Relaxed surfaces of WRu3 (P63/mmc)

Miller indices refer to the conventional cell with roughly a = 5.5 Å, c = 4.4 Å. A slab's termination, or an adsorbate's site, needn't be the most stable one. Unless it was free, the lattice is the bulk crystal's, which may come from another functional.

A (10-13) slab (48 Ru and 16 W atoms), relaxed in r2SCAN:
64
Lattice="5.4681 0 0 2.7341 14.8542 0 0 0 25.5736" pbc="T T F"
Ru 2.734 13.579 7.496
W 5.468 13.611 7.621
Ru 1.384 4.746 7.986
Ru 4.084 4.746 7.986
Ru 4.103 11.395 8.127
Ru 6.833 11.395 8.127
Ru 5.468 2.539 8.58
W 2.734 2.486 8.709
Ru 5.468 9.123 8.84
W 2.734 9.162 8.914
Ru 1.372 0.235 9.124
Ru 4.096 0.235 9.124
Ru 1.331 6.886 9.376
Ru 4.137 6.886 9.376
W 2.734 12.77 9.916
Ru 5.468 12.78 9.9
Ru 2.734 4.601 10.143
W 5.468 4.572 10.171
Ru 4.095 10.506 10.575
Ru 6.841 10.506 10.575
Ru 1.359 2.338 10.818
Ru 4.109 2.338 10.818
Ru 2.734 8.224 11.25
W 5.468 8.247 11.341
Ru 5.468 0.074 11.48
W 2.734 0.071 11.573
Ru 1.369 6.002 11.941
Ru 4.1 6.002 11.941
Ru 4.101 12.667 12.221
Ru 6.836 12.667 12.221
W 2.734 3.731 12.675
Ru 5.468 3.736 12.693
W 2.734 10.395 12.899
Ru 5.468 10.39 12.88
Ru 1.367 1.459 13.353
Ru 4.101 1.459 13.353
Ru 4.1 8.124 13.632
Ru 6.837 8.124 13.632
W 2.734 14.055 14
Ru 5.468 14.052 14.094
W 5.468 5.88 14.233
Ru 2.734 5.902 14.324
Ru 4.109 11.788 14.755
Ru 6.827 11.788 14.755
Ru 1.373 3.62 14.999
Ru 4.095 3.62 14.999
Ru 2.734 9.525 15.43
W 5.468 9.554 15.403
Ru 5.468 1.346 15.674
W 2.734 1.356 15.657
Ru 4.137 7.24 16.198
Ru 6.8 7.24 16.198
Ru 4.096 13.891 16.45
Ru 6.84 13.891 16.45
W 2.734 4.964 16.66
Ru 5.468 5.003 16.734
W 2.734 11.64 16.864
Ru 5.468 11.587 16.994
Ru 1.365 2.731 17.447
Ru 4.103 2.731 17.447
Ru 4.084 9.38 17.587
Ru 6.852 9.38 17.587
W 5.468 0.515 17.952
Ru 2.734 0.547 18.078
